Relaxed structures: Sc6N5

In Sc6N5, a fraction x of the N atoms was replaced by O. Every composition used one cell of 11 atoms with 5 of these sites, and the atoms and the lattice relaxed.

Sc6N5 (C2/m), relaxed in PBEsol (our DFT code):
{"group": "C2/m", "cell": {"a": 5.496, "b": 9.501, "c": 5.494, "beta": 109.6}, "sites": [["N", "2a", 0, 0, 0], ["N", "4g", 0, 0.3332, 0], ["N", "4h", 0, 0.1668, 0.5], ["Sc", "4i", 0.2389, 0, 0.7614], ["Sc", "8j", 0.241, 0.174, 0.246]]}

Sc6N5 (C2/m), relaxed in OFR2 (VASP):
{"group": "C2/m", "cell": {"a": 5.518, "b": 9.542, "c": 5.517, "beta": 109.6}, "sites": [["N", "2a", 0, 0, 0], ["N", "4g", 0, 0.3333, 0], ["N", "4h", 0, 0.1668, 0.5], ["Sc", "4i", 0.2394, 0, 0.7611], ["Sc", "8j", 0.2414, 0.1737, 0.2462]]}

Sc6N5 (C2/m), relaxed in HSE06 (our DFT code):
{"group": "C2/m", "cell": {"a": 5.522, "b": 9.549, "c": 5.519, "beta": 109.6}, "sites": [["N", "2a", 0, 0, 0], ["N", "4g", 0, 0.3333, 0], ["N", "4h", 0, 0.1669, 0.5], ["Sc", "4i", 0.2392, 0, 0.7613], ["Sc", "8j", 0.2412, 0.1739, 0.2461]]}

Sc6ON4 (C2/m), relaxed in PBEsol (our DFT code):
{"group": "C2/m", "cell": {"a": 5.475, "b": 9.477, "c": 5.475, "beta": 109.44}, "sites": [["N", "4g", 0, 0.3333, 0], ["N", "4h", 0, 0.1659, 0.5], ["O", "2a", 0, 0, 0], ["Sc", "4i", 0.2417, 0, 0.758], ["Sc", "8j", 0.2443, 0.1758, 0.2482]]}

Sc6ON4 (C2/m), relaxed in OFR2 (VASP):
{"group": "C2/m", "cell": {"a": 5.497, "b": 9.518, "c": 5.498, "beta": 109.41}, "sites": [["N", "4g", 0, 0.3333, 0], ["N", "4h", 0, 0.1658, 0.5], ["O", "2a", 0, 0, 0], ["Sc", "4i", 0.2424, 0, 0.7575], ["Sc", "8j", 0.2448, 0.1756, 0.2485]]}

Sc6ON4 (C2/m), relaxed in HSE06 (our DFT code):
{"group": "C2/m", "cell": {"a": 5.498, "b": 9.529, "c": 5.499, "beta": 109.39}, "sites": [["N", "4g", 0, 0.3333, 0], ["N", "4h", 0, 0.1657, 0.5], ["O", "2a", 0, 0, 0], ["Sc", "4i", 0.2424, 0, 0.7575], ["Sc", "8j", 0.2447, 0.1762, 0.2484]]}

Sc6O3N2 (C2/m), relaxed in PBEsol (our DFT code):
{"group": "C2/m", "cell": {"a": 5.451, "b": 9.434, "c": 5.446, "beta": 109.4}, "sites": [["N", "4g", 0, 0.3334, 0], ["O", "2a", 0, 0, 0], ["O", "4h", 0, 0.1657, 0.5], ["Sc", "4i", 0.2498, 0, 0.764], ["Sc", "8j", 0.2448, 0.1735, 0.242]]}

Sc6O3N2 (C2/m), relaxed in OFR2 (VASP):
{"group": "C2/m", "cell": {"a": 5.475, "b": 9.476, "c": 5.464, "beta": 109.37}, "sites": [["N", "4g", 0, 0.3333, 0], ["O", "2a", 0, 0, 0], ["O", "4h", 0, 0.1655, 0.5], ["Sc", "4i", 0.2491, 0.5, 0.2369], ["Sc", "8j", 0.2453, 0.1731, 0.2424]]}

Sc6O3N2 (C2/m), relaxed in HSE06 (our DFT code):
{"group": "C2/m", "cell": {"a": 5.477, "b": 9.486, "c": 5.468, "beta": 109.32}, "sites": [["N", "4g", 0, 0.3334, 0], ["O", "2a", 0, 0, 0], ["O", "4h", 0, 0.1649, 0.5], ["Sc", "4i", 0.2485, 0.5, 0.2355], ["Sc", "8j", 0.2449, 0.1737, 0.2413]]}

Sc6O4N (C2), relaxed in PBEsol (our DFT code):
{"group": "C2", "cell": {"a": 5.439, "b": 9.412, "c": 5.429, "beta": 109.45}, "sites": [["N", "2a", 0, 0.6661, 0], ["O", "2a", 0, 0.3333, 0], ["O", "2a", 0, 0.9997, 0], ["O", "2b", 0, 0.1661, 0.5], ["O", "2b", 0, 0.8347, 0.5], ["Sc", "4c", 0.2414, 0.8267, 0.2449], ["Sc", "4c", 0.2474, 0.0025, 0.7605], ["Sc", "4c", 0.248, 0.1708, 0.2435]]}

Sc6O4N (C2), relaxed in OFR2 (VASP):
{"group": "C2", "cell": {"a": 5.462, "b": 9.456, "c": 5.449, "beta": 109.42}, "sites": [["N", "2a", 0, 0.6665, 0], ["O", "2a", 0, 0.3326, 0], ["O", "2a", 0, 0.9997, 0], ["O", "2b", 0, 0.1661, 0.5], ["O", "2b", 0, 0.8351, 0.5], ["Sc", "4c", 0.242, 0.8272, 0.2455], ["Sc", "4c", 0.2488, 0.0026, 0.7593], ["Sc", "4c", 0.249, 0.1701, 0.2442]]}

Sc6O4N (C2), relaxed in HSE06 (our DFT code):
{"group": "C2", "cell": {"a": 5.466, "b": 9.464, "c": 5.452, "beta": 109.4}, "sites": [["N", "2a", 0, 0.6663, 0], ["O", "2a", 0, 0.3326, 0], ["O", "2a", 0, 0.9998, 0], ["O", "2b", 0, 0.1658, 0.5], ["O", "2b", 0, 0.8356, 0.5], ["Sc", "4c", 0.2408, 0.8265, 0.2445], ["Sc", "4c", 0.249, 0.0031, 0.7606], ["Sc", "4c", 0.249, 0.1704, 0.2428]]}

Sc6O5 (C2/m), relaxed in PBEsol (our DFT code):
{"group": "C2/m", "cell": {"a": 5.432, "b": 9.381, "c": 5.418, "beta": 109.57}, "sites": [["O", "2a", 0, 0, 0], ["O", "4g", 0, 0.3346, 0], ["O", "4h", 0, 0.1657, 0.5], ["Sc", "4i", 0.2447, 0, 0.7558], ["Sc", "8j", 0.2462, 0.1703, 0.2463]]}

Sc6O5 (C2/m), relaxed in OFR2 (VASP):
{"group": "C2/m", "cell": {"a": 5.454, "b": 9.418, "c": 5.444, "beta": 109.59}, "sites": [["O", "2a", 0, 0, 0], ["O", "4g", 0, 0.3333, 0], ["O", "4h", 0, 0.1656, 0.5], ["Sc", "4i", 0.2463, 0, 0.7545], ["Sc", "8j", 0.2477, 0.1694, 0.2478]]}

Sc6O5 (C2/m), relaxed in HSE06 (our DFT code):
{"group": "C2/m", "cell": {"a": 5.463, "b": 9.424, "c": 5.446, "beta": 109.69}, "sites": [["O", "2a", 0, 0, 0], ["O", "4g", 0, 0.3338, 0], ["O", "4h", 0, 0.1651, 0.5], ["Sc", "4i", 0.2464, 0, 0.7558], ["Sc", "8j", 0.2474, 0.1698, 0.2463]]}
